Relaxed surfaces of NaNO3 (R-3c)

Miller indices refer to the conventional cell with roughly a = 5.1 Å, c = 16.8 Å. A slab's termination, or an adsorbate's site, needn't be the most stable one. Unless it was free, the lattice is the bulk crystal's, which may come from another functional.

A (10-10) slab (14 N, 14 Na and 42 O atoms), relaxed in r2SCAN with the first 26 atoms held:
70
Lattice="5.0749 0 0 0 16.3903 0 0 0 24.3727" pbc="T T F"
Na 0 0 10.721
N 0 4.098 10.721
O 3.824 4.098 10.721
Na 0 8.195 10.721
N 0 12.293 10.721
O 1.251 12.293 10.721
O 1.912 1.366 11.103
O 3.163 9.561 11.103
O 0.626 4.098 11.805
O 4.449 12.293 11.805
N 2.537 1.366 12.186
O 3.789 1.366 12.186
Na 2.537 5.463 12.186
O 1.286 9.561 12.186
N 2.537 9.561 12.186
Na 2.537 13.659 12.186
O 4.449 6.829 12.568
O 0.626 15.024 12.568
O 1.912 1.366 13.27
O 3.163 9.561 13.27
Na 0 2.732 13.651
N 0 6.829 13.651
O 1.251 6.829 13.651
Na 0 10.927 13.651
N 0 15.024 13.651
O 3.824 15.024 13.651
O 0.975 2.164 7.528
O 4.089 3.092 7.49
O 4.1 10.359 7.528
O 0.986 11.287 7.49
Na 4.967 5.295 7.814
Na 0.107 13.49 7.814
N 4.881 2.215 7.931
N 0.194 10.41 7.931
O 2.157 6.063 8.125
O 2.918 14.258 8.125
O 4.462 1.415 8.812
O 0.613 9.61 8.812
Na 2.505 2.66 9.221
N 2.612 6.528 9.191
Na 2.57 10.855 9.221
N 2.463 14.723 9.191
O 3.847 6.741 9.286
O 1.228 14.936 9.286
O 0.637 4.087 9.651
O 4.437 12.282 9.651
O 1.865 6.759 10.17
O 3.21 14.955 10.17
O 3.21 4.167 14.203
O 1.865 12.363 14.203
O 4.437 6.84 14.722
O 0.637 15.035 14.722
O 1.228 4.186 15.086
O 3.847 12.381 15.086
Na 2.505 0.072 15.152
N 2.463 4.399 15.182
Na 2.57 8.267 15.152
N 2.612 12.594 15.182
O 4.462 1.317 15.561
O 0.613 9.512 15.561
O 2.918 4.864 16.248
O 2.157 13.059 16.248
N 4.881 0.517 16.442
N 0.194 8.712 16.442
Na 0.107 5.632 16.559
Na 4.967 13.827 16.559
O 0.975 0.568 16.845
O 4.1 8.763 16.845
O 0.986 7.835 16.883
O 4.089 16.03 16.883
